Relaxed structures: amorphous SiO2/HfO2 with an oxide layer of 50% Nb and 50% Pm

Each slab has the added oxide between SiO2 below and HfO2 above. Learned potentials melted, quenched and relaxed it. DFT then relaxed only its middle, for up to 12 steps.

A slab (Hf24Nb4O112Pm4Si24), relaxed in r2SCAN:
168
Lattice="10.5 0 0 0 10.5 0 0 0 30" pbc="T T F"
O 2.17 0.05 5.497
O 4.675 0.869 5.522
O 9.89 1.242 5.456
O 7.197 1.579 5.699
O 4.207 8.718 5.859
O 5.341 3.475 5.977
Si 0.76 0.581 6.15
Si 3.661 10.243 6.127
Si 5.706 1.906 6.242
O 4.379 6.017 6.236
O 2.787 3.875 6.339
Si 8.631 1.666 6.45
Si 4.265 4.461 6.691
Si 4.683 7.5 6.849
O 0.191 9.733 6.856
O 8.65 3.185 7.039
O 0.354 4.46 7.007
O 1.183 1.843 7.075
O 6.298 7.531 7.111
Si 1.56 3.396 7.286
O 8.454 5.859 7.413
Si 9.352 4.511 7.642
O 8.646 0.603 7.692
O 3.704 10.429 7.752
O 5.608 1.663 7.859
Si 7.62 7.162 7.998
O 8.622 8.437 7.995
Si 9.533 9.768 7.999
O 3.813 7.754 8.205
O 4.452 4.374 8.316
Si 4.726 0.668 8.782
O 2.054 3.38 8.831
O 9.582 4.357 9.239
Si 3.254 4.331 9.442
O 10.265 9.84 9.416
O 7.184 6.901 9.54
O 5.561 10.008 9.546
O 2.81 5.878 9.732
Si 3.248 7.429 9.675
O 3.862 1.438 9.886
O 1.917 8.305 9.992
Si 0.895 9.455 10.481
O 7.354 4.458 10.644
O 4.461 7.856 10.716
O 1.686 0.307 10.831
O 3.701 3.73 10.848
Si 9.013 4.291 10.756
Si 7.44 6.073 10.905
Si 5.196 9.301 10.968
Si 3.133 0.887 11.22
O 9.08 5.947 11.324
O 9.594 3.231 11.747
O 0.064 8.991 11.808
O 6.598 9.35 11.795
O 4.072 10.172 11.757
O 6.585 6.67 12.102
O 2.973 1.929 12.438
Si 3.52 3.753 12.461
O 3.962 5.459 12.496
O 8.719 0.271 12.651
O 6.341 1.315 12.717
Si 7.138 10.418 12.884
Si 10.05 9.853 13.092
O 2.08 4.105 13.17
O 4.751 3.274 13.443
Nb 5.119 6.494 13.401
Pm 9.931 6.629 13.61
O 0.549 0.441 13.7
O 1.563 7.751 13.705
O 4.967 8.421 13.701
Pm 9.26 2.457 13.873
Si 5.763 2.156 14.019
O 8.739 4.709 14.01
O 9.45 8.796 14.136
O 6.166 5.463 14.41
O 6.964 9.97 14.45
Pm 2.391 1.296 14.652
Si 1.665 4.248 14.747
O 7.042 2.747 14.764
O 4.836 1.048 14.898
O 0.737 2.93 14.986
O 0.98 5.667 15.031
O 3.87 6.576 15.119
Nb 5.154 9.489 15.209
Nb 2.171 7.698 15.384
O 3.177 9.489 15.466
O 2.997 3.891 15.619
Nb 7.701 5.017 15.565
O 8.395 6.702 15.695
O 9.408 1.16 16.244
O 0.637 8.275 16.354
Pm 8.928 9.316 16.409
O 8.843 3.81 16.548
O 5.867 8.559 16.575
O 6.003 4.693 16.79
Hf 3.923 5.285 16.792
O 2.389 6.625 17.149
Si 9.269 2.411 17.259
O 8.073 2.072 18.336
O 3.13 4.147 18.337
O 10.435 2.858 18.368
O 10.043 9.267 18.395
O 7.54 9.693 18.414
O 4.882 6.252 18.517
Hf 0.94 7.765 18.457
O 10.223 5.99 18.566
O 7.426 6.33 18.59
O 5.454 2.647 18.704
Hf 6.34 4.55 18.828
O 5.054 9.84 18.774
Hf 6.212 8.028 18.914
Hf 6.428 0.884 19.09
Hf 1.178 4.551 19.136
O 2.373 8.878 19.157
O 2.706 1.186 19.707
O 1.902 6.379 19.689
O 7.914 4.263 20.018
Hf 3.811 2.738 20.073
Hf 8.889 6.212 20.078
Hf 9.036 9.628 20.109
Hf 3.592 9.972 20.14
Hf 9.176 2.486 20.168
Hf 3.726 6.031 20.231
O 7.682 8.011 20.349
O 7.772 0.872 20.514
O 5.151 4.513 20.545
O 4.877 7.847 20.546
O 10.261 7.868 20.538
O 10.285 0.846 20.594
O 10.34 4.294 20.632
O 5.095 1.018 20.677
O 2.515 4.203 20.675
O 3.911 2.639 22.266
O 9.162 2.632 22.262
O 3.904 6.148 22.27
O 9.155 6.142 22.263
O 3.902 9.646 22.267
O 9.152 9.643 22.261
O 1.189 2.64 22.454
O 6.438 2.641 22.454
O 1.182 6.142 22.461
O 6.431 6.143 22.464
O 1.18 9.643 22.461
O 6.43 9.642 22.462
Hf 0.067 0.892 22.746
Hf 5.317 0.893 22.749
Hf 0.073 4.388 22.745
Hf 0.067 7.893 22.747
Hf 5.322 4.39 22.751
Hf 5.315 7.894 22.755
Hf 2.655 2.64 23.849
Hf 7.906 2.637 23.845
Hf 7.905 6.14 23.848
Hf 7.903 9.641 23.847
Hf 2.653 6.142 23.852
Hf 2.651 9.643 23.851
O 3.946 0.893 24.224
O 9.196 0.887 24.22
O 3.949 4.391 24.22
O 9.2 4.387 24.213
O 3.944 7.898 24.227
O 9.196 7.892 24.218
O 1.503 0.896 24.276
O 6.755 0.894 24.275
O 1.509 4.39 24.274
O 6.761 4.388 24.275
O 1.503 7.893 24.274
O 6.756 7.891 24.277

A slab (Hf24Nb4O112Pm4Si24), relaxed in r2SCAN:
168
Lattice="10.5 0 0 0 10.5 0 0 0 30" pbc="T T F"
O 2.688 8.373 5.42
O 8.114 7.74 5.517
O 5.634 8.903 5.459
O 0.233 7.231 5.741
O 8.917 5.226 5.752
O 9.83 2.774 5.964
O 2.514 5.866 6.089
Si 4.132 8.754 6.121
O 1.936 1.716 6.24
O 7.098 3.295 6.168
Si 9.237 6.753 6.179
Si 1.753 7.309 6.267
Si 7.04 8.724 6.263
O 4.581 2.198 6.429
O 4.945 4.82 6.41
Si 8.638 3.799 6.465
O 7.721 10.191 6.483
O 3.812 10.216 6.729
O 10.269 0.332 6.836
Si 0.407 1.832 6.791
Si 5.612 3.394 6.833
Si 3.354 1.25 6.941
Si 3.883 5.871 6.985
O 4.424 7.41 7.009
Si 8.854 0.055 7.595
O 9.16 6.843 7.802
O 6.888 8.104 7.785
O 1.863 7.658 7.886
O 8.757 3.938 8.092
O 0.353 2.418 8.33
O 8.46 1.379 8.445
O 5.71 3.415 8.438
O 3.043 1.366 8.509
O 3.432 5.638 8.54
O 9.001 9.326 8.64
Si 8.254 7.881 8.657
Si 9.342 2.672 8.923
Si 2.546 6.866 9.165
Si 5.433 3.547 9.99
Si 3.333 1.397 10.09
O 1.186 6.724 10.076
O 8.024 7.439 10.168
O 3.595 7.398 10.313
O 3.969 2.89 10.415
O 9.38 3.02 10.466
O 5.696 5.044 10.539
O 4.462 0.392 10.723
O 6.566 2.626 10.708
O 1.995 1.191 10.994
O 0.925 9.205 11.155
Si 0.89 7.596 11.433
O 3.023 5.031 11.639
Si 3.418 6.563 11.743
O 10.034 0.832 11.77
Si 8.37 7.438 11.767
Si 1.005 0.142 11.908
Si 9.747 2.427 11.931
O 9.955 7.109 11.98
Si 6.047 5.473 12.081
Si 4.777 0.395 12.327
Si 6.808 2.634 12.298
O 7.49 6.144 12.3
O 4.878 6.519 12.527
O 2.135 7.305 12.458
O 8.025 8.799 12.516
O 0.454 3.176 12.608
O 6.242 1.135 12.741
O 8.333 2.56 12.769
Pm 2.6 3.271 12.794
O 4.949 9.334 12.757
O 6.05 3.984 12.875
O 3.783 1.301 13.17
O 1.482 0.091 13.43
Pm 7.524 10.135 14.138
Si 4.859 8.695 14.275
O 3.565 7.785 14.61
O 6.256 7.9 14.557
O 9.36 0.61 14.868
O 9.906 3.59 15.038
O 3.334 3.264 15.143
Pm 2.752 0.472 15.23
O 4.838 10.008 15.195
O 9.022 7.289 15.367
Nb 9.891 1.992 15.923
Nb 7.409 7.535 16.088
O 4.271 5.789 16.327
Nb 2.857 7.204 16.293
O 1.254 1.916 16.448
Pm 9.557 5.235 16.426
O 1.438 6.056 16.438
O 5.722 2.615 16.479
Nb 4.368 3.876 16.513
O 7.277 9.372 16.539
O 7.112 5.751 16.586
O 2.12 8.993 16.565
O 8.551 2.417 17.108
O 3.19 3.706 18.088
O 8.202 7.54 18.222
O 0.316 0.476 18.311
O 5.592 0.503 18.258
O 2.858 0.559 18.33
Hf 6.787 2.16 18.324
O 0.535 4.099 18.261
O 3.03 7.303 18.269
O 5.693 7.582 18.287
O 5.761 4.126 18.416
O 8.469 4.617 18.351
O 0.448 7.533 18.434
O 8.048 0.486 18.55
Hf 1.558 2.196 18.559
Hf 1.508 9.348 18.614
Hf 6.817 9.363 18.629
Hf 6.837 5.847 18.729
Hf 1.491 5.824 18.779
Hf 4.233 0.557 19.834
Hf 9.46 0.56 19.899
Hf 4.315 3.98 19.924
Hf 9.501 4.018 19.913
Hf 4.311 7.564 19.887
Hf 9.439 7.578 19.896
O 0.134 2.285 20.031
O 5.376 2.252 20.023
O 0.064 9.315 20.139
O 5.33 9.316 20.125
O 8.066 2.451 20.203
O 0.078 5.795 20.198
O 5.316 5.823 20.179
O 2.79 9.213 20.226
O 2.817 2.344 20.285
O 2.804 5.672 20.279
O 8.034 9.192 20.331
O 8.021 5.926 20.403
O 3.939 0.549 21.994
O 9.188 0.55 21.993
O 3.934 4.059 21.991
O 9.185 4.051 21.993
O 3.94 7.551 21.991
O 9.189 7.553 21.991
O 1.412 0.552 22.189
O 6.662 0.551 22.185
O 1.409 4.052 22.188
O 6.659 4.052 22.187
O 1.415 7.554 22.183
O 6.664 7.553 22.19
Hf 2.525 2.303 22.477
Hf 7.776 2.302 22.477
Hf 2.527 5.803 22.475
Hf 7.776 5.802 22.477
Hf 2.531 9.303 22.477
Hf 7.78 9.302 22.478
Hf 10.443 0.55 23.577
Hf 5.196 0.55 23.575
Hf 5.188 4.052 23.575
Hf 10.439 4.051 23.577
Hf 5.193 7.552 23.577
Hf 10.446 7.552 23.572
O 3.899 2.308 23.946
O 9.148 2.303 23.95
O 9.149 5.805 23.948
O 1.089 2.301 24.004
O 6.339 2.3 24
O 1.089 5.802 23.998
O 3.896 5.805 23.951
O 6.338 5.801 24.001
O 1.095 9.3 24
O 3.904 9.301 23.951
O 6.345 9.303 24.002
O 9.155 9.303 23.951

A slab (Hf24Nb4O112Pm4Si24), relaxed in r2SCAN:
168
Lattice="10.5 0 0 0 10.5 0 0 0 30" pbc="T T F"
O 8.064 9.692 5.369
O 6.904 7.275 5.611
O 8.141 2.042 5.811
O 1.685 6.778 5.88
O 9.667 7.594 5.885
O 1.143 9.414 5.874
O 4.306 6.373 6.007
Si 8.178 8.204 6.074
O 1.596 1.596 6.188
O 2.412 4.269 6.248
Si 8.206 0.493 6.364
Si 0.683 7.931 6.408
Si 2.838 5.842 6.534
O 10.346 3.455 6.563
Si 5.647 7.048 6.663
Si 0.858 0.258 6.756
Si 1.409 3.101 6.821
O 9.749 0.4 6.878
Si 8.802 3.103 6.887
O 8.108 4.556 7.062
O 5.395 8.51 7.392
O 6.993 0.261 7.459
O 7.948 8.412 7.695
O 6.148 6.028 7.811
O 0.767 7.976 8.038
O 2.857 6.079 8.128
Si 6.639 9.309 8.127
O 8.52 2.298 8.284
O 1.36 10.481 8.279
O 1.627 2.932 8.408
Si 7.375 5.182 8.379
Si 0.899 9.18 9.129
O 6.852 3.969 9.313
O 8.331 6.051 9.332
O 3.757 4.119 9.482
Si 3.563 5.704 9.533
Si 7.986 2.862 9.729
Si 2.513 3.073 9.718
O 6.792 9.474 9.705
O 4.738 6.776 9.96
O 2.2 8.896 10.082
O 3.061 1.681 10.198
O 10.163 9.092 10.2
O 7.37 1.573 10.489
O 9.108 3.835 10.488
O 4.977 0.272 10.678
Si 6.569 0.175 10.776
Si 8.793 5.461 10.789
O 1.624 3.67 10.931
O 2.97 5.817 11.035
O 9.876 6.609 11.241
Si 3.825 1.042 11.47
Si 4.314 6.878 11.536
Si 10.083 8.19 11.595
Si 2.357 9.062 11.69
O 7.642 5.396 11.88
O 2.721 0.064 12.141
Si 2.166 4.604 12.14
O 3.66 8.22 12.117
O 6.867 10.133 12.239
O 1.03 8.414 12.364
O 4.566 1.975 12.53
O 5.345 6.349 12.53
O 9.024 8.785 12.642
O 3.393 4.142 13.029
O 0.949 5.198 12.952
Si 6.627 5.52 13.134
Si 8.092 9.974 13.292
O 8.79 0.934 13.353
O 5.98 4.06 13.448
Si 4.61 3.207 13.614
O 1.112 2.478 14.081
O 7.25 6.349 14.302
O 0.431 10.384 14.516
Nb 10.14 1.613 14.633
O 9.295 3.666 14.641
O 10.479 6.792 14.707
O 7.453 9.547 14.709
Nb 0.341 4.96 14.862
O 2.679 8.079 14.956
O 4.47 2.604 15.082
Hf 0.622 8.59 15.267
O 1.882 4.566 15.679
O 3.597 0.158 15.801
Pm 5.993 0.453 15.798
O 7.637 2.058 15.957
Pm 7.593 7.464 16.189
Pm 2.436 2.31 16.39
Nb 8.299 3.72 16.436
Nb 3.382 8.902 16.416
O 10.417 1.928 16.478
O 9.558 8.631 16.488
O 5.406 8.834 16.532
O 7.047 5.042 16.574
O 9.883 5.041 16.608
O 1.539 9.024 17.058
O 3.724 7.526 18.013
O 3.809 3.137 18.143
O 1.684 0.882 18.206
Pm 5.193 5.178 18.218
O 9.014 3.438 18.267
O 9.03 6.893 18.296
O 4.061 0.012 18.412
O 6.566 0.11 18.36
O 6.425 3.224 18.423
O 1.139 3.583 18.392
O 6.459 7.192 18.358
O 9.5 0 18.509
O 1.065 6.872 18.461
Hf 10.278 8.572 18.454
Hf 10.412 1.787 18.672
Hf 10.365 5.249 18.69
Hf 5.24 8.83 18.814
Hf 5.131 1.719 18.963
O 3.568 5.326 19.785
Hf 2.528 7.096 19.846
Hf 2.52 0.082 19.894
Hf 2.5 3.552 19.911
Hf 7.763 6.94 19.941
Hf 7.96 10.494 19.941
Hf 7.728 3.488 19.98
O 8.934 5.187 20.145
O 8.934 8.662 20.071
O 1.17 8.919 20.124
O 8.923 1.807 20.169
O 3.725 8.761 20.212
O 3.684 1.806 20.336
O 6.399 5.245 20.294
O 1.107 1.796 20.416
O 1.131 5.216 20.405
O 6.46 8.814 20.409
O 6.425 1.726 20.477
O 2.292 0.025 22.044
O 2.292 3.531 22.045
O 2.297 7.027 22.044
O 7.547 7.021 22.049
O 7.542 0.031 22.051
O 7.548 3.528 22.053
O 5.016 0.03 22.247
O 10.262 0.028 22.236
O 5.018 3.527 22.238
O 10.268 3.532 22.249
O 5.02 7.027 22.246
O 10.269 7.031 22.241
Hf 0.878 1.778 22.525
Hf 6.133 1.78 22.536
Hf 0.883 5.282 22.53
Hf 6.135 5.277 22.532
Hf 0.882 8.781 22.526
Hf 6.13 8.779 22.533
Hf 3.542 0.027 23.631
Hf 8.796 0.027 23.633
Hf 3.545 3.527 23.629
Hf 8.796 3.529 23.639
Hf 3.544 7.027 23.632
Hf 8.798 7.028 23.634
O 2.245 1.778 23.997
O 7.498 1.782 24.012
O 2.247 5.283 24.007
O 7.499 5.277 24.011
O 2.249 8.78 24.001
O 7.501 8.777 24.003
O 4.687 1.782 24.057
O 9.94 1.773 24.053
O 4.689 5.273 24.052
O 9.942 5.283 24.058
O 4.69 8.777 24.057
O 9.943 8.78 24.054

A slab (Hf24Nb4O112Pm4Si24), relaxed in r2SCAN:
168
Lattice="10.5 0 0 0 10.5 0 0 0 30" pbc="T T F"
O 3.106 8.949 5.328
O 0.48 10.253 5.357
O 5.95 8.423 5.48
O 4.925 0.256 5.809
O 8.492 9.428 5.916
Si 4.584 9.181 6.006
O 8.967 1.576 6.058
Si 1.683 9.349 6.051
Si 9.61 0.079 6.236
O 7.892 6.78 6.155
Si 7.364 8.308 6.324
O 0.907 7.991 6.445
O 6.48 2.259 6.572
O 8.209 4.13 6.748
O 10.202 5.732 6.867
Si 5.309 1.259 7.013
Si 8.014 2.541 6.98
Si 8.597 5.654 7.098
O 3.987 2.076 7.382
O 2.145 10.183 7.363
Si 0.682 6.831 7.523
O 4.511 8.769 7.6
O 10.131 0.107 7.793
O 2.105 6.207 7.895
O 7.072 8.589 7.907
O 5.833 0.377 8.276
O 1.533 2.036 8.342
Si 1.116 0.447 8.357
Si 5.747 9.278 8.546
O 8.243 2.182 8.552
Si 3.064 2.583 8.58
O 3.358 4.165 8.647
O 8.265 6.064 8.648
O 0.012 7.313 8.928
Si 2.675 5.5 9.215
O 9.564 4.513 9.848
O 3.954 6.317 9.763
Si 8.44 3.278 9.86
Pm 6.122 5.859 9.861
Si 9.501 6.247 9.857
O 1.242 10.372 9.865
O 3.551 2.046 10.037
O 6.974 3.887 10.121
O 5.621 8.867 10.1
O 1.714 5.018 10.458
O 8.133 6.868 10.653
O 9.002 2.347 11.083
O 10.392 6.606 11.225
Si 1.418 10.318 11.456
Si 3.356 2.017 11.623
Si 5.392 8.626 11.708
Si 1.047 5.669 11.81
O 2.833 0.49 11.946
O 6.219 7.239 12.057
O 3.881 8.4 12.056
O 1.37 8.871 12.122
O 0.275 0.726 12.189
Si 7.898 7.231 12.189
O 2.115 2.839 12.33
Si 9.402 1.62 12.436
O 4.685 2.486 12.409
O 8.406 8.732 12.429
O 2.254 6.44 12.573
O 6.029 9.799 12.618
Si 2.534 7.987 12.832
O 8.149 0.774 12.951
O 0.253 4.935 13.042
O 8.329 6.103 13.204
Si 7.538 9.837 13.236
O 9.957 2.408 13.743
Nb 1.425 2.014 13.941
Si 4.678 2.803 14.028
Si 9.716 5.787 14.034
O 4.213 4.369 14.383
O 2.704 8.328 14.405
O 3.333 2.037 14.632
O 10.355 7.108 14.692
O 5.925 2.262 14.826
O 7.623 9.367 14.772
O 1.406 0.334 14.85
O 1.24 3.337 15.23
O 9.234 4.952 15.323
Nb 2.836 4.357 15.745
Nb 2.051 9.368 15.856
O 2.213 5.966 16.146
O 9.52 0.634 16.245
Pm 9.172 2.954 16.361
Nb 8.478 9.684 16.455
Pm 10.381 6.379 16.872
O 0.612 8.88 16.93
O 3.425 9.748 16.945
Pm 5.418 1.739 16.997
O 3.702 3.646 17.202
O 6.958 10.369 17.229
O 7.106 3.222 17.281
O 0.206 4.192 17.414
O 8.664 8.202 17.639
O 5.274 0.158 19.027
O 9.058 2.691 18.963
O 8.832 5.32 18.962
O 1.991 8.051 19.007
O 5.36 8.12 18.953
O 1.91 0.076 19.052
O 1.942 2.789 19.137
O 5.308 2.753 19.075
O 5.435 5.246 19.08
O 1.944 5.32 19.112
O 8.964 10.329 19.057
Hf 7.152 3.898 19.186
Hf 0.31 9.331 19.181
Hf 6.99 9.359 19.184
Hf 3.644 9.23 19.319
Hf 0.245 3.904 19.381
Hf 3.632 3.985 19.402
O 10.433 7.686 20.289
O 7.344 7.736 20.398
Hf 8.953 1.32 20.525
Hf 5.451 6.634 20.491
Hf 1.93 6.655 20.547
Hf 1.924 1.38 20.613
Hf 5.376 1.405 20.636
Hf 8.86 6.43 20.618
O 7.202 2.454 20.677
O 3.697 7.755 20.782
O 0.148 2.42 20.891
O 3.662 2.53 20.914
O 7.087 10.423 20.945
O 0.146 5.223 21.037
O 7.155 5.209 21.041
O 3.667 5.262 21.027
O 0.204 10.381 20.989
O 3.651 10.448 21.017
O 1.905 1.094 22.689
O 5.406 1.094 22.693
O 8.906 1.095 22.693
O 1.907 6.346 22.698
O 5.406 6.342 22.696
O 8.909 6.346 22.695
O 1.909 3.818 22.888
O 5.408 3.815 22.889
O 8.909 3.819 22.893
O 1.909 9.067 22.891
O 5.409 9.065 22.887
O 8.908 9.067 22.889
Hf 0.159 4.934 23.18
Hf 3.659 4.932 23.178
Hf 7.159 4.931 23.177
Hf 0.157 10.182 23.174
Hf 3.66 10.18 23.173
Hf 7.159 10.181 23.176
Hf 1.908 2.344 24.275
Hf 5.408 2.343 24.279
Hf 8.908 2.343 24.279
Hf 1.907 7.596 24.283
Hf 5.408 7.594 24.279
Hf 8.908 7.595 24.28
O 0.158 1.048 24.646
O 3.658 1.048 24.644
O 7.159 1.047 24.65
O 7.158 6.299 24.649
O 0.161 3.489 24.703
O 3.658 3.489 24.703
O 7.157 3.489 24.705
O 0.157 6.3 24.654
O 3.66 6.298 24.651
O 0.157 8.742 24.703
O 3.659 8.741 24.703
O 7.156 8.74 24.704

A slab (Hf24Nb4O112Pm4Si24), relaxed in r2SCAN:
168
Lattice="10.5 0 0 0 10.5 0 0 0 30" pbc="T T F"
O 5.563 3.87 5.423
O 8.309 4.967 5.437
O 2.836 3.386 5.657
O 0.028 6.51 5.697
O 0.514 9.245 5.813
O 0.252 3.848 5.921
O 1.137 1.319 6.115
Si 7.028 4.199 6.125
Si 9.777 5.136 6.159
O 6.629 0.207 6.317
O 9.182 0.542 6.336
O 7.637 2.713 6.333
Si 4.324 3.213 6.299
O 4.456 1.588 6.428
Si 1.472 2.885 6.394
Si 0.607 7.782 6.527
O 4.326 9.26 6.477
Si 0.201 0.11 6.648
Si 7.81 1.194 6.833
O 2.194 7.564 6.845
Si 5.103 0.162 6.869
O 6.644 5.121 7.42
Si 3.623 8.075 7.416
O 4.559 6.758 7.629
O 4.365 4.037 7.722
O 9.522 5.233 7.746
O 10.154 7.907 7.85
O 1.792 2.909 7.985
Si 5.218 5.362 8.188
O 0.399 10.289 8.269
O 7.838 1.337 8.435
O 5.194 0.178 8.477
O 3.38 8.829 8.841
Si 10.381 8.952 9.082
Si 9.44 4.718 9.255
Si 1.612 3.727 9.364
O 8.1 3.859 9.386
O 0.039 3.596 9.629
O 1.842 5.379 9.559
Si 4.691 9.586 9.551
Si 7.937 2.275 9.759
O 5.341 5.372 9.767
O 6.125 8.886 9.819
O 8.905 9.034 9.797
O 0.895 8.048 10.086
O 9.845 5.939 10.251
Si 0.879 6.431 10.447
O 9.209 1.581 10.509
O 2.375 2.815 10.45
O 7.373 6.863 10.55
Si 7.537 8.466 10.521
O 6.753 2.49 10.877
O 4.037 10.093 10.934
Si 6.029 6.073 11.072
O 4.942 6.968 11.81
Si 2.191 2.492 12.017
O 6.619 4.9 12.013
O 1.365 6.231 12.024
Si 9.509 1.86 12.075
O 7.576 8.982 12.053
Si 7.054 3.385 12.245
Si 4.493 0.343 12.304
O 6.085 0.596 12.251
O 0.636 1.991 12.391
O 8.685 3.223 12.45
O 3.409 1.539 12.479
O 8.796 0.626 12.841
O 2.45 3.878 12.796
Si 7.376 10.332 12.913
Pm 3.353 7.785 13.116
Si 1.601 5.166 13.308
O 4.324 9.829 13.531
O 6.301 2.959 13.636
O 1.523 9.282 13.702
O 0.325 4.508 14.033
O 2.517 5.993 14.318
O 7.03 10.103 14.464
O 9.285 2.092 15.035
Nb 0.325 2.928 15.192
O 4.382 7.856 15.219
Nb 5.541 3.315 15.382
Nb 1.374 9.657 15.447
Hf 5.201 9.653 15.444
O 1.639 1.496 15.455
O 5.321 5.076 15.48
O 4.946 1.286 15.604
O 3.587 3.351 16.225
O 1.461 7.995 16.163
O 10.159 9.993 16.185
O 3.225 10.108 16.296
Pm 8.169 0.588 16.484
Pm 3.494 6.241 16.465
Nb 3.284 1.521 16.747
O 6.797 2.984 16.701
O 0.188 3.659 16.814
O 6.574 9.355 16.844
O 2.007 1.893 18.231
Pm 10.446 8.399 18.155
O 4.561 1.766 18.257
O 8.686 2.097 18.413
O 2.11 7.03 18.408
O 4.93 7.214 18.387
O 8.387 7.323 18.421
O 8.517 9.958 18.517
O 5.094 4.432 18.654
O 8.641 4.643 18.654
O 1.766 9.739 18.671
Hf 6.994 3.45 18.768
O 1.695 4.439 18.787
Hf 6.852 8.638 18.794
O 5.02 9.733 18.837
Hf 10.322 3.468 18.861
Hf 3.38 3.343 19.13
Hf 3.389 8.525 19.12
O 6.737 1.931 20.033
Hf 1.599 0.637 20.116
Hf 5.072 0.722 20.147
Hf 8.688 0.717 20.09
O 0.005 1.942 20.141
Hf 5.149 6 20.13
Hf 8.604 6.131 20.093
O 10.438 7.104 20.075
Hf 1.64 6.003 20.152
O 6.775 7.21 20.34
O 3.345 1.936 20.512
O 6.884 4.672 20.526
O 6.928 9.939 20.545
O 3.431 4.684 20.641
O 10.351 4.652 20.579
O 3.418 7.191 20.59
O 10.341 9.983 20.563
O 3.331 9.919 20.661
O 5.123 0.575 22.249
O 1.618 0.577 22.25
O 8.622 0.579 22.25
O 1.627 5.828 22.264
O 5.126 5.827 22.264
O 8.629 5.832 22.27
O 1.627 8.548 22.447
O 5.125 8.546 22.448
O 1.622 3.301 22.455
O 5.125 3.3 22.452
O 8.625 3.304 22.458
O 8.626 8.55 22.456
Hf 3.375 4.416 22.744
Hf 6.875 4.418 22.749
Hf 3.376 9.664 22.73
Hf 6.874 9.664 22.734
Hf 10.377 9.666 22.732
Hf 10.375 4.418 22.751
Hf 1.622 1.826 23.838
Hf 5.123 1.826 23.837
Hf 8.622 1.826 23.839
Hf 1.628 7.081 23.845
Hf 5.126 7.079 23.846
Hf 8.628 7.083 23.852
O 3.373 0.533 24.201
O 6.872 0.531 24.206
O 10.37 0.531 24.207
O 3.378 5.784 24.218
O 6.876 5.784 24.224
O 10.383 5.785 24.227
O 3.373 2.973 24.267
O 6.872 2.973 24.271
O 10.373 2.972 24.273
O 3.377 8.229 24.266
O 6.874 8.227 24.267
O 10.38 8.229 24.266
